Relaxed structures from a DFT study of the reaction O-MoOCl3* + H2O → O-MoCl3(OH)2* (addition across a double bond; following O-H* + MoOCl4 → O-MoOCl3* + HCl; the grafted Mo is bonded to one O of the surface) on α-cristobalite SiO2(101) with 4.9 single silanols per nm²

They can include metastable forms and reference structures, such as a clean host or a free molecule. Learned potentials proposed many of the starting structures, and made any amorphous part.

A slab (Cl3H17MoO66Si32), relaxed in r2SCAN+rVV10 with the first 40 atoms held:
119
Lattice="12.8567 0 0 -2.0524 12.6918 0 0 0 25" pbc="T T F"
H 7.08 2.814 6
H 3.353 5.987 6
H -0.375 9.16 6
H 8.755 12.333 6
H 1.73 0.184 6.474
H 10.859 3.357 6.474
H 7.132 6.53 6.474
H 3.405 9.703 6.474
O 5.86 1.102 7.332
O 2.133 4.275 7.332
O 11.262 7.448 7.332
O 7.535 10.621 7.332
Si 6.589 2.542 7.355
Si 2.862 5.715 7.355
Si -0.866 8.888 7.355
Si 8.264 12.061 7.355
Si 2.254 0.295 7.843
O 9.267 0.518 7.774
Si 11.383 3.467 7.843
O 5.539 3.691 7.774
Si 7.656 6.64 7.843
O 1.812 6.864 7.774
Si 3.929 9.813 7.843
O 10.941 10.037 7.774
O 0 2.816 7.898
O 9.129 5.989 7.898
O 5.402 9.162 7.898
O 1.675 12.335 7.898
Si 5.232 0.017 8.345
O 2.383 1.84 8.29
Si 1.505 3.19 8.345
O 11.512 5.013 8.29
Si 10.634 6.363 8.345
O 7.785 8.186 8.29
Si 6.907 9.536 8.345
O 4.058 11.358 8.29
O 7.806 2.577 8.414
O 4.078 5.75 8.414
O 0.351 8.923 8.414
O 9.481 12.096 8.414
Si 5.381 4.897 8.846
Si 9.102 1.719 8.853
O 10.408 2.671 8.865
O 6.682 5.851 8.862
Si 1.649 8.065 8.852
O 2.952 9.019 8.864
Si 10.779 11.237 8.852
O -0.776 12.194 8.865
O 5.24 0.637 9.833
O 1.523 3.811 9.838
O 10.668 7 9.822
O 6.941 10.178 9.822
O 5.202 4.342 10.348
O 1.448 7.487 10.347
O 10.584 10.655 10.347
O 8.884 1.157 10.352
O 5.468 8.541 11.25
Si 4.601 0.409 11.295
O 0.06 2.177 11.278
Si 0.872 3.58 11.294
O 9.234 5.34 11.269
Si 10.019 6.759 11.272
Si 6.28 9.943 11.269
O 1.753 11.691 11.315
O 3.595 1.628 11.626
O -0.127 4.796 11.647
O 8.996 7.963 11.596
O 5.278 11.16 11.602
Si 9.396 1.334 11.879
Si 5.704 4.556 11.872
Si 1.967 7.681 11.869
Si 11.08 10.835 11.877
O 10.865 0.686 12.039
O 7.166 3.914 12.095
O 3.438 7.047 12.054
O -0.304 10.217 12.092
Si 12.396 1.081 12.346
O 9.531 2.893 12.288
O 5.838 6.117 12.276
O 2.1 9.246 12.252
O -1.664 12.402 12.273
O 5.781 0.439 12.397
O 2.03 3.556 12.424
Si 8.712 4.278 12.382
O 11.188 6.783 12.385
Si 4.965 7.472 12.362
O 7.443 9.933 12.391
Si 1.236 10.601 12.402
Si 3.401 2.762 12.764
O 4.635 3.798 12.808
Si -0.347 5.937 12.784
Si 8.763 9.072 12.757
O 10.044 10.055 12.843
Si 5.04 12.262 12.768
O 8.376 0.55 12.858
O 0.94 6.908 12.85
O -0.252 1.752 13.824
O 5.221 8.086 13.85
O 9.016 4.878 13.868
O 1.512 11.144 13.906
H 4.908 8.98 14.037
H 8.733 5.78 14.064
O 3.282 2.046 14.207
O -0.581 5.261 14.246
O 8.522 8.306 14.173
O 4.786 11.485 14.175
H 0.882 11.732 14.346
H 11.352 5.027 14.411
H 0.019 1.131 14.52
H 7.607 8.311 14.477
H 3.884 11.557 14.513
H 0.897 3.057 14.569
O 1.416 3.348 15.348
Cl 1.589 0.234 15.843
H 0.811 3.797 15.95
Mo 3.081 2.119 16.132
Cl 4.464 3.941 16.113
Cl 4.69 0.677 16.766
O 2.333 2.559 17.568

A slab (Cl3H17MoO66Si32), relaxed in r2SCAN+rVV10 with the first 40 atoms held:
119
Lattice="12.8567 0 0 -2.0524 12.6918 0 0 0 25" pbc="T T F"
H 7.08 2.814 6
H 3.353 5.987 6
H -0.375 9.16 6
H 8.755 12.333 6
H 1.73 0.184 6.474
H 10.859 3.357 6.474
H 7.132 6.53 6.474
H 3.405 9.703 6.474
O 5.86 1.102 7.332
O 2.133 4.275 7.332
O 11.262 7.448 7.332
O 7.535 10.621 7.332
Si 6.589 2.542 7.355
Si 2.862 5.715 7.355
Si -0.866 8.888 7.355
Si 8.264 12.061 7.355
Si 2.254 0.295 7.843
O 9.267 0.518 7.774
Si 11.383 3.467 7.843
O 5.539 3.691 7.774
Si 7.656 6.64 7.843
O 1.812 6.864 7.774
Si 3.929 9.813 7.843
O 10.941 10.037 7.774
O 0 2.816 7.898
O 9.129 5.989 7.898
O 5.402 9.162 7.898
O 1.675 12.335 7.898
Si 5.232 0.017 8.345
O 2.383 1.84 8.29
Si 1.505 3.19 8.345
O 11.512 5.013 8.29
Si 10.634 6.363 8.345
O 7.785 8.186 8.29
Si 6.907 9.536 8.345
O 4.058 11.358 8.29
O 7.806 2.577 8.414
O 4.078 5.75 8.414
O 0.351 8.923 8.414
O 9.481 12.096 8.414
Si 9.103 1.719 8.848
Si 10.777 11.239 8.844
O 10.408 2.67 8.864
Si 5.38 4.894 8.85
O 6.681 5.85 8.863
Si 1.648 8.065 8.853
O 2.952 9.019 8.864
O -0.772 12.189 8.866
O 5.255 0.634 9.841
O 1.546 3.797 9.843
O 10.65 7.01 9.821
O 6.963 10.163 9.827
O 8.877 1.132 10.334
O 5.206 4.325 10.349
O 10.551 10.659 10.333
O 1.436 7.505 10.354
O 5.52 8.487 11.245
Si 4.65 0.361 11.309
O 0.124 2.118 11.267
Si 0.917 3.528 11.304
O 9.304 5.293 11.264
Si 10.039 6.735 11.288
Si 6.33 9.887 11.278
O 1.829 11.625 11.285
O 5.303 11.087 11.616
O 3.626 1.542 11.707
O -0.092 4.732 11.664
O 8.998 7.907 11.671
Si 9.438 1.309 11.841
Si 11.086 10.825 11.845
Si 5.735 4.52 11.869
Si 1.975 7.648 11.874
O 10.902 0.643 11.958
O 3.452 7.023 12.004
O -0.299 10.17 11.975
O 7.204 3.887 12.061
O 9.584 2.863 12.241
Si 12.417 1.043 12.342
O 5.838 6.074 12.29
O 2.092 9.208 12.319
Si 1.215 10.558 12.333
O -1.607 12.378 12.27
O 5.824 0.352 12.421
O 2.085 3.514 12.428
Si 8.747 4.241 12.371
O 11.242 6.772 12.364
Si 4.976 7.435 12.357
O 7.482 9.887 12.405
O 8.418 0.537 12.834
Si 3.442 2.721 12.803
O 4.696 3.733 12.82
Si -0.332 5.887 12.776
Si 8.813 9.052 12.809
O 10.078 10.06 12.837
Si 5.118 12.209 12.757
O 0.968 6.851 12.852
O 12.503 1.682 13.829
O 5.168 8.044 13.847
O 1.208 11.232 13.837
O 8.885 4.872 13.857
H 5.017 8.982 14.01
O 4.931 11.369 14.142
H 9.778 5 14.203
O -0.726 5.232 14.208
O 3.329 2.088 14.287
O 8.701 8.438 14.296
H 2.062 11.421 14.251
H 0.293 1.288 14.428
H -0.229 4.463 14.506
H 8.039 7.76 14.453
H 0.21 12.356 14.636
H 4.828 11.862 14.961
O 1.794 0.25 15.292
H -0.563 12.36 16.001
Cl 4.829 0.201 16.051
Cl 1.375 3.356 16.052
Mo 3.157 1.88 16.19
Cl 4.62 3.396 16.923
O 2.517 1.189 17.582

A slab (Cl3H17MoO66Si32), relaxed in r2SCAN+rVV10 with the first 40 atoms held:
119
Lattice="12.8567 0 0 -2.0524 12.6918 0 0 0 25" pbc="T T F"
H 7.08 2.814 6
H 3.353 5.987 6
H -0.375 9.16 6
H 8.755 12.333 6
H 1.73 0.184 6.474
H 10.859 3.357 6.474
H 7.132 6.53 6.474
H 3.405 9.703 6.474
O 5.86 1.102 7.332
O 2.133 4.275 7.332
O 11.262 7.448 7.332
O 7.535 10.621 7.332
Si 6.589 2.542 7.355
Si 2.862 5.715 7.355
Si -0.866 8.888 7.355
Si 8.264 12.061 7.355
Si 2.254 0.295 7.843
O 9.267 0.518 7.774
Si 11.383 3.467 7.843
O 5.539 3.691 7.774
Si 7.656 6.64 7.843
O 1.812 6.864 7.774
Si 3.929 9.813 7.843
O 10.941 10.037 7.774
O 0 2.816 7.898
O 9.129 5.989 7.898
O 5.402 9.162 7.898
O 1.675 12.335 7.898
Si 5.232 0.017 8.345
O 2.383 1.84 8.29
Si 1.505 3.19 8.345
O 11.512 5.013 8.29
Si 10.634 6.363 8.345
O 7.785 8.186 8.29
Si 6.907 9.536 8.345
O 4.058 11.358 8.29
O 7.806 2.577 8.414
O 4.078 5.75 8.414
O 0.351 8.923 8.414
O 9.481 12.096 8.414
Si 9.105 1.72 8.846
Si 10.778 11.24 8.846
O 10.409 2.672 8.864
Si 5.379 4.894 8.851
O 6.681 5.849 8.863
Si 1.647 8.065 8.852
O 2.953 9.017 8.865
O -0.772 12.19 8.866
O 5.261 0.623 9.848
O 1.546 3.818 9.827
O 10.653 7.004 9.826
O 6.954 10.15 9.834
O 8.895 1.133 10.334
O 5.198 4.323 10.349
O 1.416 7.503 10.348
O 10.559 10.673 10.341
O 0.142 2.109 11.238
Si 4.643 0.33 11.309
Si 0.916 3.531 11.28
O 9.284 5.295 11.257
Si 10.035 6.728 11.29
O 5.512 8.472 11.258
Si 6.317 9.875 11.286
O 1.829 11.591 11.258
O -0.116 4.715 11.64
O 5.299 11.082 11.628
O 3.615 1.507 11.711
O 9.001 7.908 11.673
Si 9.453 1.318 11.84
Si 5.719 4.496 11.874
Si 1.954 7.634 11.868
Si 11.083 10.835 11.858
O 10.919 0.663 11.984
O 3.431 7.003 11.976
O -0.307 10.17 12.005
O 7.195 3.873 12.055
O 9.583 2.872 12.244
Si 12.441 1.066 12.346
O 5.815 6.051 12.305
O 2.078 9.188 12.325
Si 1.22 10.552 12.338
O -1.61 12.384 12.301
O 5.801 0.299 12.445
O 2.097 3.539 12.381
Si 8.733 4.243 12.366
O 11.226 6.742 12.383
Si 4.949 7.409 12.352
O 7.469 9.879 12.417
O 8.431 0.536 12.823
Si 3.417 2.701 12.792
O 4.696 3.682 12.817
Si -0.34 5.853 12.772
O 0.95 6.829 12.844
Si 8.81 9.051 12.811
O 10.064 10.069 12.838
Si 5.125 12.213 12.771
O 12.566 1.782 13.799
O 5.112 8.017 13.849
O 1.354 11.256 13.815
O 8.859 4.882 13.851
H 4.784 8.906 14.02
H 9.748 5.013 14.204
O -0.689 5.153 14.196
O 4.963 11.492 14.23
O 3.169 2.099 14.265
H -0.343 4.266 14.348
O 8.697 8.437 14.299
H 0.54 11.481 14.293
H 8.065 7.728 14.447
H 0.216 1.312 14.479
H 2.307 12.46 14.642
H 5.764 11.451 14.758
O 4.661 0.33 15.397
Cl 1.596 0.132 15.849
H 2.96 12.42 16.065
Mo 3.282 1.86 16.181
Cl 4.977 3.382 16.18
Cl 1.658 3.288 16.797
O 3.753 1.147 17.628

A slab (Cl3H17MoO66Si32), relaxed in r2SCAN+rVV10 with the first 40 atoms held:
119
Lattice="12.8567 0 0 -2.0524 12.6918 0 0 0 25" pbc="T T F"
H 7.08 2.814 6
H 3.353 5.987 6
H -0.375 9.16 6
H 8.755 12.333 6
H 1.73 0.184 6.474
H 10.859 3.357 6.474
H 7.132 6.53 6.474
H 3.405 9.703 6.474
O 5.86 1.102 7.332
O 2.133 4.275 7.332
O 11.262 7.448 7.332
O 7.535 10.621 7.332
Si 6.589 2.542 7.355
Si 2.862 5.715 7.355
Si -0.866 8.888 7.355
Si 8.264 12.061 7.355
Si 2.254 0.294 7.843
O 9.266 0.518 7.774
Si 11.383 3.467 7.843
O 5.539 3.691 7.774
Si 7.656 6.64 7.843
O 1.812 6.864 7.774
Si 3.929 9.813 7.843
O 10.942 10.037 7.774
O 0 2.816 7.898
O 9.129 5.989 7.898
O 5.402 9.162 7.898
O 1.675 12.335 7.898
Si 5.232 0.017 8.345
O 2.383 1.84 8.29
Si 1.505 3.19 8.345
O 11.512 5.013 8.29
Si 10.634 6.363 8.345
O 7.785 8.186 8.29
Si 6.907 9.536 8.345
O 4.058 11.358 8.29
O 7.806 2.577 8.414
O 4.078 5.75 8.414
O 0.351 8.923 8.414
O 9.48 12.096 8.414
Si 9.102 1.717 8.849
Si 5.379 4.895 8.849
Si 10.78 11.24 8.847
O 10.407 2.671 8.865
O 6.682 5.847 8.866
Si 1.645 8.064 8.852
O 2.953 9.014 8.866
O -0.773 12.195 8.863
O 5.253 0.644 9.835
O 1.568 3.819 9.829
O 10.636 6.992 9.833
O 6.969 10.143 9.837
O 8.878 1.129 10.334
O 1.401 7.495 10.344
O 10.586 10.675 10.341
O 5.191 4.333 10.354
O 0.118 2.114 11.188
Si 4.675 0.332 11.304
Si 0.902 3.523 11.263
O 9.295 5.306 11.318
Si 10.045 6.746 11.315
O 5.546 8.464 11.27
Si 6.36 9.869 11.302
O 1.867 11.595 11.271
O -0.117 4.711 11.625
O 5.324 11.063 11.636
O 3.62 1.494 11.713
O 9.031 7.923 11.724
Si 9.438 1.293 11.844
Si 5.717 4.504 11.874
O 3.439 6.989 11.925
Si 1.955 7.616 11.859
Si -1.737 10.854 11.857
O 10.912 0.648 11.956
O -0.266 10.198 12.001
O 7.185 3.873 12.059
O 9.574 2.853 12.242
Si 12.429 1.069 12.302
O 5.802 6.047 12.343
Si 4.94 7.416 12.34
O 2.077 9.16 12.334
O -1.59 12.416 12.272
O 5.862 0.359 12.391
O 2.067 3.496 12.396
Si 8.729 4.221 12.377
O 11.261 6.755 12.38
O 7.498 9.868 12.437
Si 1.264 10.556 12.354
Si 3.418 2.705 12.749
O 8.436 0.514 12.842
O 4.68 3.692 12.821
Si -0.328 5.84 12.77
O 0.981 6.79 12.849
O 10.097 10.109 12.832
Si 5.127 12.188 12.776
Si 8.853 9.073 12.876
O 12.554 1.84 13.734
O 1.454 11.308 13.791
O 8.818 4.801 13.896
O 5.026 8.01 13.852
H 4.942 8.958 14.016
H 9.695 5.002 14.25
O -0.683 5.115 14.179
O 4.935 11.357 14.158
O 3.225 2.096 14.273
H -0.415 4.194 14.272
O 8.811 8.519 14.363
H 0.094 1.352 14.467
H 1.277 10.809 14.593
H 8.164 7.853 14.714
H 7.473 5.913 14.822
H 6.31 6.941 14.904
H 4.664 11.836 14.947
O 7.163 6.701 15.293
Cl 5.868 1.6 15.392
Cl 1.536 0.176 15.811
Mo 3.628 1.203 15.831
Cl 2.312 11.961 16.866
O 3.389 2.289 17.052

A slab (Cl3H17MoO66Si32), relaxed in r2SCAN+rVV10 with the first 40 atoms held:
119
Lattice="12.8567 0 0 -2.0524 12.6918 0 0 0 25" pbc="T T F"
H 7.08 2.814 6
H 3.353 5.987 6
H -0.375 9.16 6
H 8.755 12.333 6
H 1.73 0.184 6.474
H 10.859 3.357 6.474
H 7.132 6.53 6.474
H 3.405 9.703 6.474
O 5.86 1.102 7.332
O 2.133 4.275 7.332
O 11.262 7.448 7.332
O 7.535 10.621 7.332
Si 6.589 2.542 7.355
Si 2.862 5.715 7.355
Si -0.866 8.888 7.355
Si 8.264 12.061 7.355
Si 2.254 0.295 7.843
O 9.267 0.518 7.774
Si 11.383 3.467 7.843
O 5.539 3.691 7.774
Si 7.656 6.64 7.843
O 1.812 6.864 7.774
Si 3.929 9.813 7.843
O 10.941 10.037 7.774
O 0 2.816 7.898
O 9.129 5.989 7.898
O 5.402 9.162 7.898
O 1.675 12.335 7.898
Si 5.232 0.017 8.345
O 2.383 1.84 8.29
Si 1.505 3.19 8.345
O 11.512 5.013 8.29
Si 10.634 6.363 8.345
O 7.785 8.186 8.29
Si 6.907 9.536 8.345
O 4.058 11.358 8.29
O 7.806 2.577 8.414
O 4.078 5.75 8.414
O 0.351 8.923 8.414
O 9.481 12.096 8.414
Si 9.099 1.717 8.849
Si 5.381 4.896 8.846
Si 10.78 11.236 8.847
O 10.41 2.666 8.866
O 6.682 5.85 8.863
Si 1.65 8.066 8.85
O 2.952 9.021 8.862
O -0.779 12.2 8.865
O 5.246 0.653 9.828
O 1.515 3.786 9.848
O 10.659 7.003 9.827
O 6.955 10.187 9.817
O 8.854 1.137 10.334
O 5.206 4.331 10.348
O 1.461 7.486 10.345
O 10.608 10.634 10.335
O 5.516 8.538 11.247
Si 4.641 0.413 11.301
Si 0.913 3.615 11.33
O 9.343 5.308 11.311
Si 10.055 6.76 11.304
Si 6.323 9.941 11.276
O 1.783 11.706 11.315
O 0.095 2.222 11.438
O 5.308 11.145 11.622
O 3.631 1.63 11.659
O -0.063 4.844 11.672
O 9.012 7.938 11.665
Si 9.418 1.301 11.839
Si 5.775 4.552 11.849
Si 2.024 7.698 11.85
O 10.887 0.625 11.91
Si -1.726 10.82 11.853
O 7.23 3.892 12.024
O 3.485 7.037 12.011
O -0.253 10.204 12.066
O 9.599 2.853 12.24
O 5.892 6.111 12.241
O 2.173 9.265 12.213
O -1.607 12.399 12.218
Si 12.382 1.021 12.339
Si 5.011 7.458 12.346
O 5.83 0.445 12.389
O 2.121 3.63 12.413
Si 8.766 4.235 12.384
O 11.248 6.82 12.394
O 7.493 9.934 12.385
Si 1.281 10.599 12.393
Si 3.473 2.811 12.739
O 4.737 3.79 12.827
Si -0.288 5.993 12.799
Si 8.814 9.089 12.799
O 10.095 10.077 12.835
Si 5.079 12.256 12.78
O 8.427 0.532 12.856
O 1.004 6.96 12.863
O 5.24 8.038 13.846
O 12.414 1.488 13.926
O 8.847 4.823 13.887
O 1.552 11.129 13.899
H 4.99 8.948 14.044
O 3.28 2.155 14.223
O -0.617 5.338 14.247
O 4.819 11.503 14.195
H 9.71 5.027 14.264
O 8.659 8.475 14.282
H 0.903 11.656 14.388
H 12.694 0.76 14.519
H 7.84 8.012 14.482
H 3.927 11.594 14.551
H 0.346 2.477 14.724
H 0.091 4.951 14.77
O 0.995 2.93 15.382
Cl 1.525 0.123 15.754
Mo 2.619 2.347 15.95
Cl 3.634 4.391 16.067
Cl 4.454 1.028 16.578
O 2.226 2.414 17.765
H 2.776 2.189 18.524

A slab (Cl3H17MoO66Si32), relaxed in r2SCAN+rVV10 with the first 40 atoms held:
119
Lattice="12.8567 0 0 -2.0524 12.6918 0 0 0 25" pbc="T T F"
H 7.08 2.814 6
H 3.353 5.987 6
H -0.375 9.16 6
H 8.755 12.333 6
H 1.73 0.184 6.474
H 10.859 3.357 6.474
H 7.132 6.53 6.474
H 3.405 9.703 6.474
O 5.86 1.102 7.332
O 2.133 4.275 7.332
O 11.262 7.448 7.332
O 7.535 10.621 7.332
Si 6.589 2.542 7.355
Si 2.862 5.715 7.355
Si -0.866 8.888 7.355
Si 8.264 12.061 7.355
Si 2.254 0.295 7.843
O 9.267 0.518 7.774
Si 11.383 3.467 7.843
O 5.539 3.691 7.774
Si 7.656 6.64 7.843
O 1.812 6.864 7.774
Si 3.929 9.813 7.843
O 10.941 10.037 7.774
O 0 2.816 7.898
O 9.129 5.989 7.898
O 5.402 9.162 7.898
O 1.675 12.335 7.898
Si 5.232 0.017 8.345
O 2.383 1.84 8.29
Si 1.505 3.19 8.345
O 11.512 5.013 8.29
Si 10.634 6.363 8.345
O 7.785 8.186 8.29
Si 6.907 9.536 8.345
O 4.058 11.358 8.29
O 7.806 2.577 8.414
O 4.078 5.75 8.414
O 0.351 8.923 8.414
O 9.481 12.096 8.414
Si 9.103 1.717 8.849
Si 5.382 4.896 8.849
Si 10.775 11.239 8.844
O 10.409 2.67 8.864
O 6.681 5.851 8.863
Si 1.649 8.065 8.852
O 2.951 9.022 8.864
O -0.772 12.188 8.867
O 5.257 0.619 9.845
O 1.54 3.797 9.843
O 10.654 7.013 9.82
O 6.956 10.178 9.821
O 8.885 1.128 10.334
O 10.535 10.665 10.331
O 5.215 4.329 10.352
O 1.45 7.496 10.351
O 5.51 8.517 11.241
Si 4.668 0.38 11.324
O 0.148 2.119 11.301
Si 0.913 3.542 11.307
O 9.323 5.294 11.266
Si 10.047 6.74 11.29
Si 6.33 9.912 11.277
O 1.828 11.66 11.366
O 5.311 11.114 11.632
O 3.656 1.594 11.673
O -0.098 4.739 11.67
O 9 7.906 11.672
Si 9.458 1.305 11.838
Si 11.091 10.81 11.838
O 10.921 0.633 11.947
Si 5.769 4.547 11.86
Si 1.991 7.646 11.87
O -0.291 10.154 11.916
O 3.47 7.025 12.01
O 7.225 3.894 12.056
O 9.609 2.861 12.226
O 5.875 6.103 12.262
Si 4.994 7.452 12.35
O 2.107 9.208 12.303
O -1.597 12.359 12.284
O 5.85 0.409 12.424
Si 12.434 1.027 12.354
O 2.102 3.56 12.417
Si 8.773 4.238 12.371
O 11.25 6.782 12.367
O 7.492 9.901 12.392
Si 1.203 10.541 12.352
Si 3.469 2.784 12.744
O 8.444 0.544 12.844
O 4.718 3.782 12.827
Si -0.324 5.899 12.783
O 0.984 6.852 12.849
Si 8.812 9.055 12.808
O 10.095 10.039 12.836
Si 5.126 12.238 12.775
O 12.533 1.684 13.832
O 5.205 8.05 13.842
O 8.906 4.855 13.86
O 1.124 11.121 13.885
H 5.011 8.978 14.021
O 3.362 2.058 14.213
H 9.793 4.998 14.213
O -0.709 5.252 14.219
O 4.912 11.413 14.161
O 8.671 8.449 14.295
H 1.929 11.185 14.422
H 0.06 1.163 14.543
H 7.906 7.897 14.481
H -0.165 4.532 14.559
H 0.228 12.19 14.777
H 4.63 11.897 14.945
O 1.998 0.206 15.427
Cl 1.568 3.431 15.935
Mo 3.071 1.6 15.972
Cl 2.617 12.489 16.214
Cl 4.926 2.85 16.531
O 2.494 1.539 17.728
H 2.056 2.217 18.256

A slab (Cl3H17MoO66Si32), relaxed in r2SCAN+rVV10 with the first 40 atoms held:
119
Lattice="12.8567 0 0 -2.0524 12.6918 0 0 0 25" pbc="T T F"
H 7.08 2.814 6
H 3.353 5.987 6
H -0.375 9.16 6
H 8.755 12.333 6
H 1.73 0.184 6.474
H 10.859 3.357 6.474
H 7.132 6.53 6.474
H 3.405 9.703 6.474
O 5.86 1.102 7.332
O 2.133 4.275 7.332
O 11.262 7.448 7.332
O 7.535 10.621 7.332
Si 6.589 2.542 7.355
Si 2.862 5.715 7.355
Si -0.866 8.888 7.355
Si 8.264 12.061 7.355
Si 2.254 0.295 7.843
O 9.267 0.518 7.774
Si 11.383 3.467 7.843
O 5.539 3.691 7.774
Si 7.656 6.64 7.843
O 1.812 6.864 7.774
Si 3.929 9.813 7.843
O 10.941 10.037 7.774
O 0 2.816 7.898
O 9.129 5.989 7.898
O 5.402 9.162 7.898
O 1.675 12.335 7.898
Si 5.232 0.017 8.345
O 2.383 1.84 8.29
Si 1.505 3.19 8.345
O 11.512 5.013 8.29
Si 10.634 6.363 8.345
O 7.785 8.186 8.29
Si 6.907 9.536 8.345
O 4.058 11.358 8.29
O 7.806 2.577 8.414
O 4.078 5.75 8.414
O 0.351 8.923 8.414
O 9.481 12.096 8.414
Si 5.379 4.896 8.847
Si 9.103 1.716 8.852
O 10.407 2.672 8.864
O 6.682 5.847 8.867
Si 1.648 8.065 8.852
O 2.952 9.02 8.863
Si 10.78 11.239 8.851
O -0.773 12.195 8.863
O 5.264 0.633 9.835
O 1.523 3.824 9.829
O 10.638 7.011 9.822
O 6.957 10.177 9.819
O 8.888 1.131 10.34
O 1.447 7.487 10.346
O 5.196 4.338 10.36
O 10.592 10.676 10.35
Si 4.64 0.406 11.299
O 0.106 2.177 11.297
Si 0.875 3.595 11.287
O 9.278 5.346 11.309
Si 10.021 6.786 11.295
O 5.469 8.562 11.253
Si 6.3 9.954 11.269
O 1.77 11.708 11.338
O 3.645 1.655 11.599
O -0.118 4.806 11.647
O 8.99 7.976 11.65
O 5.299 11.183 11.576
Si 9.432 1.322 11.855
Si 5.748 4.58 11.86
Si 1.973 7.684 11.865
Si -1.758 10.866 11.876
O 10.903 0.678 11.999
O 3.446 7.045 12.035
O 7.192 3.921 12.093
O -0.291 10.222 12.073
O 9.566 2.887 12.222
O 2.113 9.25 12.242
O 5.843 6.134 12.263
O -1.609 12.428 12.283
O 5.809 0.45 12.412
Si 12.418 1.091 12.377
O 2.086 3.625 12.376
Si 8.746 4.266 12.397
O 11.221 6.834 12.373
Si 4.965 7.49 12.358
O 7.449 9.943 12.398
Si 1.241 10.599 12.405
Si 3.425 2.811 12.686
Si -0.348 5.952 12.778
Si 8.786 9.113 12.799
O 10.055 10.112 12.841
Si 5.08 12.266 12.76
O 8.411 0.557 12.852
O 4.7 3.804 12.859
O 0.954 6.912 12.852
O 12.538 1.774 13.839
O 8.869 4.848 13.899
O 5.201 8.072 13.854
O 1.505 11.132 13.915
H 5.008 8.999 14.039
O 3.302 2.065 14.143
H 9.752 5.023 14.248
O -0.735 5.282 14.202
O 4.839 11.46 14.152
O 8.644 8.481 14.275
H 0.857 11.671 14.385
H 0.173 1.331 14.542
H -0.192 4.558 14.536
H 7.836 8 14.474
H 3.953 11.542 14.525
H 5.081 3.64 14.745
O 4.83 3.396 15.661
Cl 1.722 3.76 15.874
Cl 1.809 0.446 16.029
Mo 3.498 2.157 15.985
Cl 4.985 0.469 16.372
O 3.372 2.58 17.78
H 2.782 3.227 18.184

A slab (Cl3H17MoO66Si32), relaxed in r2SCAN+rVV10 with the first 40 atoms held:
119
Lattice="12.8567 0 0 -2.0524 12.6918 0 0 0 25" pbc="T T F"
H 7.08 2.814 6
H 3.353 5.987 6
H -0.375 9.16 6
H 8.755 12.333 6
H 1.73 0.184 6.474
H 10.859 3.357 6.474
H 7.132 6.53 6.474
H 3.405 9.703 6.474
O 5.86 1.102 7.332
O 2.133 4.275 7.332
O 11.262 7.448 7.332
O 7.535 10.621 7.332
Si 6.589 2.542 7.355
Si 2.862 5.715 7.355
Si -0.866 8.888 7.355
Si 8.264 12.061 7.355
Si 2.254 0.294 7.843
O 9.266 0.518 7.774
Si 11.383 3.467 7.843
O 5.539 3.691 7.774
Si 7.656 6.64 7.843
O 1.812 6.864 7.774
Si 3.929 9.813 7.843
O 10.942 10.037 7.774
O 0 2.816 7.898
O 9.129 5.989 7.898
O 5.402 9.162 7.898
O 1.675 12.335 7.898
Si 5.232 0.017 8.345
O 2.383 1.84 8.29
Si 1.505 3.19 8.345
O 11.512 5.013 8.29
Si 10.634 6.363 8.345
O 7.785 8.186 8.29
Si 6.907 9.536 8.345
O 4.058 11.358 8.29
O 7.806 2.577 8.414
O 4.078 5.75 8.414
O 0.351 8.923 8.414
O 9.48 12.096 8.414
Si 5.38 4.896 8.848
Si 9.1 1.718 8.85
O 10.408 2.668 8.867
O 6.682 5.85 8.863
Si 1.65 8.066 8.85
O 2.954 9.019 8.864
Si 10.777 11.238 8.855
O -0.774 12.191 8.865
O 5.238 0.63 9.84
O 1.536 3.814 9.831
O 10.694 6.98 9.836
O 6.95 10.178 9.822
O 8.844 1.151 10.337
O 1.449 7.494 10.348
O 5.204 4.344 10.355
O 10.573 10.666 10.352
O 5.514 8.503 11.233
Si 4.635 0.383 11.315
O 0.139 2.107 11.258
Si 0.895 3.532 11.28
O 9.269 5.296 11.257
Si 10.053 6.712 11.287
Si 6.312 9.913 11.274
O 1.796 11.663 11.337
O -0.137 4.726 11.628
O 9.037 7.91 11.634
O 5.296 11.108 11.639
O 3.622 1.593 11.677
Si 9.416 1.298 11.844
O 10.887 0.644 11.896
Si 5.734 4.544 11.871
Si 1.99 7.669 11.863
Si 11.092 10.823 11.879
O 3.464 7.037 12.021
O -0.289 10.195 12.036
O 7.193 3.892 12.073
Si 12.386 1.05 12.334
O 9.56 2.851 12.273
O 5.86 6.099 12.296
O 2.099 9.22 12.296
O -1.653 12.378 12.317
O 5.829 0.42 12.403
O 2.076 3.589 12.386
Si 8.743 4.235 12.37
O 11.212 6.695 12.426
Si 4.988 7.457 12.355
O 7.482 9.895 12.386
Si 1.234 10.583 12.417
O 8.424 0.512 12.847
Si 3.423 2.778 12.751
O 4.683 3.776 12.827
Si -0.296 5.874 12.754
O 0.98 6.847 12.829
Si 8.797 9.038 12.775
O 10.079 10.017 12.847
Si 5.079 12.233 12.785
O 12.409 1.765 13.783
O 5.213 8.088 13.837
O 9.045 4.828 13.858
O 1.442 11.128 13.923
H 4.875 8.974 14.022
H 8.782 5.734 14.058
O 3.226 2.151 14.236
O -0.421 5.156 14.239
O 8.556 8.286 14.196
O 4.844 11.454 14.19
H 0.837 11.761 14.334
H 11.558 4.798 14.431
H 0.006 1.302 14.505
H 7.655 8.336 14.535
H 4.086 11.723 14.719
H 0.658 4.193 14.894
O 1.321 3.584 15.371
Cl 1.541 0.394 15.79
Mo 2.645 2.542 15.976
O 3.758 4.019 16.24
H 4.645 3.855 16.586
Cl 4.537 1.321 16.727
Cl 1.805 2.537 18.121
